Relaxed structures from a DFT study of the aqueous cleavage of the Si-Si bond of Si(SiH3)F2-SiH3 (a cluster model of silicon) by water (helped by HF); 3 further explicit waters

They can include metastable forms and fragments. Learned potentials proposed many of the starting structures.

The reactants' complex (3 F, 15 H, 4 O and 3 Si atoms, singlet), relaxed in B3LYP-D4 in a continuum of water:
25
pbc="F F F"
F -0.227 0.326 1.734
Si 0.178 1.746 1.021
F 0.43 2.665 2.362
Si 2.275 1.574 -0.033
Si -1.686 2.696 -0.056
O -0.246 0.103 -1.086
F -0.999 -3.638 -0.815
O 1.443 -2.022 2.036
O -2.515 -1.335 -0.77
O 0.979 -2.31 -0.618
H 2.784 0.185 0.072
H 3.242 2.496 0.618
H 2.137 1.949 -1.462
H -2.804 1.721 -0.098
H -2.129 3.913 0.673
H -1.302 3.077 -1.438
H -0.185 0.442 -1.992
H -1.131 -0.348 -1.028
H 1.223 -2.25 0.344
H 2.352 -1.766 2.257
H 0.92 -1.211 2.163
H -2.124 -2.233 -0.823
H -3.161 -1.295 -1.492
H 0.664 -1.401 -0.851
H -0.115 -3.083 -0.72

The products' complex (3 F, 15 H, 4 O and 3 Si atoms, singlet), relaxed in B3LYP-D4 in a continuum of water:
25
pbc="F F F"
F 3.046 1.057 0.972
Si 1.972 -0.006 1.548
F 2.919 -1.213 2.068
Si 0.74 0.873 3.324
Si -0.87 2.107 -0.5
O 1.039 -0.526 0.344
F -0.431 -1.747 -3.386
O -2.348 -1.583 -1.953
O 1.767 -0.813 -2.107
O -1.465 -1.684 0.551
H -0.402 -0.034 3.594
H 1.612 0.967 4.52
H 0.246 2.218 2.946
H -1.676 3.305 -0.851
H -0.821 1.194 -1.665
H -1.498 1.424 0.655
H -1.99 -1.119 1.139
H 0.501 2.54 -0.138
H 0.987 -1.126 -2.619
H -1.261 -1.663 -2.769
H -2.786 -0.726 -2.081
H 1.343 -0.63 -0.625
H 2.001 0.044 -2.496
H -2.048 -1.596 -0.995
H -0.576 -1.262 0.524

An intermediate (3 F, 15 H, 4 O and 3 Si atoms, singlet), relaxed in B3LYP-D4 in a continuum of water:
25
pbc="F F F"
F 0.954 -0.607 1.869
Si -0.448 0.309 1.277
F -1.875 1.104 0.593
Si -1.179 0.872 3.439
Si 1.027 1.614 -0.019
O -2.138 0.764 -2.121
F -1.046 -1.133 0.655
O 0.318 -2.371 -1.286
O -0.015 -0.62 -3.043
O 2.421 -2.11 0.13
H -1.243 2.355 3.572
H -0.304 0.359 4.528
H -2.556 0.352 3.674
H 0.351 2.615 -0.888
H 1.935 2.359 0.899
H 1.891 0.766 -0.885
H 0.746 -0.023 -3.118
H -0.771 -0.058 -2.713
H -2.237 1.638 -2.528
H 1.233 -2.279 -0.812
H -0.332 -2.096 -0.595
H -2.1 0.936 -1.155
H 0.235 -1.635 -2.043
H 2.019 -1.556 0.836
H 3.113 -1.556 -0.266

An intermediate (3 F, 15 H, 4 O and 3 Si atoms, singlet), relaxed in B3LYP-D4 in a continuum of water:
25
pbc="F F F"
F -2.397 1.407 1.532
Si -1.287 0.752 0.36
F -0.058 0.031 -0.806
Si -2.859 -0.716 -0.597
Si -0.871 2.919 -0.463
O 0.762 -2.576 -0.767
F 3.584 -0.421 0.903
O -0.283 0.155 1.612
O 1.416 -1.719 1.543
O 2.492 0.8 -0.837
H -3.051 -0.395 -2.041
H -2.374 -2.125 -0.532
H -4.201 -0.674 0.048
H 0.072 2.984 -1.613
H -0.317 3.782 0.621
H -2.15 3.548 -0.901
H 0.024 -3.207 -0.77
H 0.363 -1.71 -1
H 3.136 0.115 0.124
H 0.722 -0.948 1.61
H -0.616 0.348 2.503
H 2.303 -1.282 1.399
H 1.185 -2.189 0.654
H 2.863 0.609 -1.713
H 1.545 0.513 -0.87

An intermediate (3 F, 15 H, 4 O and 3 Si atoms, singlet), relaxed in B3LYP-D4 in a continuum of water:
25
pbc="F F F"
F -0.965 0.867 2.036
Si 0.62 0.577 1.822
F 0.934 -0.48 3
Si 1.871 2.535 2.026
Si -0.284 -3.158 0.163
O 1.714 0.895 -1.97
F -0.073 0.172 -3.372
O -1.703 -0.952 -1.691
O -2.718 0.923 -0.276
O 0.828 -0.134 0.382
H 1.565 3.166 3.332
H 3.307 2.179 1.941
H 1.493 3.435 0.91
H 1.059 -3.835 0
H -1.201 -4.248 -0.345
H -0.486 -3.311 1.656
H 1.748 1.864 -1.904
H 0.724 0.519 -2.779
H -1.079 -0.531 -2.353
H -2.115 -0.202 -1.115
H -1.133 -1.569 -1.053
H 1.461 0.569 -1.069
H -3.655 0.768 -0.074
H 0.36 -1.009 0.143
H -2.271 0.96 0.589
